Relaxed surfaces of Al2VO4 (Imma)

Miller indices refer to the conventional cell with roughly a = 5.7 Å, b = 5.8 Å, c = 8.1 Å. A slab's termination, or an adsorbate's site, needn't be the most stable one. Unless it was free, the lattice is the bulk crystal's, which may come from another functional.

A (110) slab (24 Al, 48 O and 12 V atoms), relaxed in r2SCAN with the first 28 atoms held:
84
Lattice="5.7586 0 0 -0.193 11.5185 0 0 0 25.7055" pbc="T T F"
Al 1.636 0.326 11.313
Al 1.54 6.086 11.313
O 1.558 1.82 12.271
O 4.653 1.756 12.265
Al 0.247 3.183 12.321
V 3.127 3.183 12.321
O 4.556 7.515 12.265
O 1.462 7.58 12.271
Al 0.151 8.942 12.321
V 3.03 8.942 12.321
O 4.695 4.546 12.37
O 1.6 4.61 12.376
O 4.599 10.305 12.37
O 1.504 10.37 12.376
Al 4.713 0.281 13.329
Al 4.617 6.04 13.329
O 0.45 0.227 14.288
V 1.785 1.819 14.337
O 0.333 3.322 14.281
Al 1.737 4.699 14.337
O 0.353 5.986 14.288
V 1.689 7.578 14.337
O 0.236 9.081 14.281
Al 1.64 10.458 14.337
O 3.237 0.317 14.393
O 3.12 3.411 14.387
O 3.141 6.076 14.393
O 3.024 9.17 14.387
Al 4.417 3.071 7.155
Al 4.321 8.83 7.155
O 4.215 4.663 8.187
O 4.119 10.422 8.187
V 0.192 0.172 8.257
O 1.723 1.53 8.305
V 0.095 5.931 8.257
O 1.627 7.29 8.305
O 4.397 1.558 8.426
O 1.631 4.626 8.443
O 4.301 7.317 8.426
O 1.534 10.385 8.443
Al 2.981 0.216 8.498
Al 2.885 5.975 8.498
Al 1.661 3.046 9.241
Al 1.564 8.805 9.241
O 0.157 0.371 10.318
Al 4.55 1.7 10.304
O 3.148 2.983 10.273
V 4.485 4.555 10.283
O 0.061 6.131 10.318
Al 4.454 7.459 10.304
O 3.051 8.742 10.273
V 4.388 10.314 10.283
O 3.162 0.322 10.365
O 0.172 3.055 10.369
O 3.065 6.081 10.365
O 0.075 8.815 10.369
Al 4.621 3.342 15.326
Al 4.524 9.101 15.326
O 4.658 1.827 16.257
O 1.836 4.772 16.283
O 4.562 4.825 16.297
O 4.562 7.586 16.257
O 1.739 10.531 16.283
O 4.465 10.585 16.297
V 0.433 0.436 16.392
Al 3.269 0.416 16.38
O 1.963 1.801 16.39
V 0.336 6.195 16.391
Al 3.172 6.176 16.38
O 1.866 7.561 16.39
Al 1.877 3.273 17.462
Al 1.78 9.032 17.462
O 3.525 0.516 18.166
Al 4.705 1.979 18.154
O 0.277 3.311 18.233
O 3.428 6.276 18.166
Al 4.608 7.738 18.154
O 0.181 9.071 18.233
O 3.425 3.292 18.336
V 4.772 4.874 18.3
O 3.328 9.051 18.336
V 4.676 10.633 18.3
O 0.208 0.65 18.39
O 0.112 6.409 18.39

A (121) slab (24 Al, 48 O and 12 V atoms, net moment 1.3 μB), relaxed in r2SCAN with the first 30 atoms held:
84
Lattice="5.7586 0 0 -2.8762 9.6714 0 0 0 28.4448" pbc="T T F"
O 2.942 0.876 11.559
Al -1.339 9.272 12.083
O 3.016 7.998 12.606
O 4.38 3.14 12.739
O 0.045 8.123 12.665
O 1.716 3.079 12.76
Al 1.638 4.836 13.009
V 0.148 1.819 13.283
Al 3.027 1.819 13.283
V -1.29 6.655 13.283
Al 1.54 8.474 13.558
O 1.674 0.499 13.828
O 4.338 0.56 13.807
O 3.133 5.187 13.902
O 0.162 5.313 13.961
Al 4.517 4.038 14.484
O 3.113 2.763 15.008
O 0.142 2.888 15.066
O 1.6 7.577 15.14
O -1.064 7.515 15.162
Al -1.142 9.273 15.41
V 4.565 1.42 15.685
Al 0.247 6.256 15.685
V 3.127 6.256 15.685
Al 1.636 3.239 15.96
O -1.106 4.936 16.229
O 1.558 4.997 16.208
O 0.353 9.624 16.304
O 0.258 0.078 16.362
Al 1.737 8.474 16.886
Al 4.195 0.49 7.566
O 2.708 9.028 7.796
O 4.433 3.904 7.983
O 0.017 8.993 7.959
O 1.391 3.861 8.114
Al -1.389 5.65 8.17
V 2.879 2.681 8.367
V 1.403 7.542 8.392
Al -0.03 2.838 8.631
Al -1.549 9.33 8.673
O 1.251 1.446 8.898
O 0.13 6.043 9.082
O 4.423 1.465 9.197
O 2.859 6.159 9.161
Al 1.519 4.872 9.643
O 0.092 3.641 10.327
O 2.883 3.637 10.254
O 1.617 8.325 10.309
O -1.478 8.402 10.328
Al 4.43 0.413 10.643
Al 2.95 7.079 10.843
V 1.511 2.222 10.865
V 0.061 7.073 10.86
Al 4.335 4.06 11.175
O -1.498 5.822 11.405
O 1.606 5.761 11.435
O 0.176 0.759 11.52
O 0.333 7.193 17.397
O 1.662 2.299 17.545
O 3.097 7.308 17.451
O 4.772 2.252 17.613
Al -1.055 4.025 17.746
Al 0.34 0.966 18.107
V 3.202 0.983 18.101
V 1.759 5.845 18.108
Al -1.161 7.616 18.385
O 3.199 4.374 18.638
O 1.873 9.358 18.59
O 0.392 4.362 18.708
O -1.224 9.399 18.678
Al 1.787 3.196 19.35
O -1.178 6.525 19.749
O 0.443 1.908 19.848
O 3.122 1.954 19.977
O 2.004 6.709 20.055
Al 3.318 5.328 20.299
Al 1.898 8.499 20.275
Al 4.68 2.618 20.41
V 0.416 5.478 20.431
V 1.861 0.261 20.634
O 1.933 4.267 20.822
O -1.12 4.228 21.016
O 0.393 8.888 21.013
O -2.527 9.12 21.173

A (011) slab (24 Al, 48 O and 12 V atoms), relaxed in r2SCAN:
84
Lattice="5.7586 0 0 0.1991 10.0899 0 0 0 28.3709" pbc="T T F"
V 1.553 2.582 7.203
Al 4.464 0.781 7.899
Al 1.733 5.785 7.944
O 0.252 1.592 8.479
O 2.937 1.664 8.501
O 1.746 4.074 8.528
O 0.288 6.648 8.516
O 3.19 6.592 8.533
O 4.701 9.218 8.55
O 4.467 4.146 8.703
O 1.697 9.234 8.669
Al 4.627 5.825 9.393
Al 0.314 8.3 9.392
V 3.189 8.333 9.474
Al 1.582 0.733 9.568
V 0.171 3.297 9.633
Al 3.102 3.309 9.599
O 4.693 7.452 10.626
O 1.711 2.39 10.691
O 4.386 2.414 10.688
O 3.094 4.915 10.719
O 0.195 5.056 10.682
O 1.674 7.516 10.661
O 0.382 10.062 10.705
O 3.174 10.055 10.668
Al 4.454 0.747 11.283
Al 1.68 5.839 11.271
V 4.576 4.107 11.874
V 1.775 9.151 11.891
Al 4.717 7.412 12.444
Al 1.747 2.375 12.497
O 1.815 0.705 13.123
O 4.471 0.747 13.108
O 3.239 3.125 13.127
O 0.265 3.247 13.108
O 1.694 5.814 13.108
O 4.781 5.754 13.111
O 0.442 8.153 13.108
O 3.243 8.286 13.096
Al 4.613 2.376 14.184
Al 0.34 4.91 14.179
V 3.22 4.909 14.193
Al 1.834 7.421 14.184
V 0.448 9.933 14.175
Al 3.328 9.932 14.189
O 0.229 1.627 15.241
O 1.653 4.047 15.245
O 3.203 1.505 15.26
O 4.756 4.005 15.26
O 0.425 6.557 15.271
O 3.226 6.689 15.259
O 1.974 9.029 15.26
O 4.646 9.088 15.257
Al 1.722 2.377 15.871
Al 4.709 7.43 15.923
V 4.651 0.646 16.494
V 1.892 5.691 16.477
Al 4.773 4.005 17.085
Al 1.988 9.004 17.097
O 0.574 9.929 17.649
O 4.841 2.338 17.68
O 1.758 2.363 17.678
O 0.493 4.788 17.699
O 3.285 4.78 17.663
O 1.995 7.327 17.707
O 4.734 7.391 17.742
O 3.473 9.787 17.686
V 3.298 1.457 18.737
Al 0.367 1.444 18.769
Al 1.886 4.02 18.8
V 0.479 6.51 18.894
Al 3.354 6.544 18.975
Al 4.8 9.019 18.976
O 4.761 0.607 19.666
O 1.971 5.609 19.698
O 1.723 0.68 19.842
O 4.724 5.625 19.818
O 0.479 8.252 19.833
O 0.53 3.09 19.865
O 3.215 3.162 19.891
O 3.379 8.195 19.852
Al 1.935 9.059 20.426
Al 4.762 3.973 20.47
V 1.911 2.175 21.165
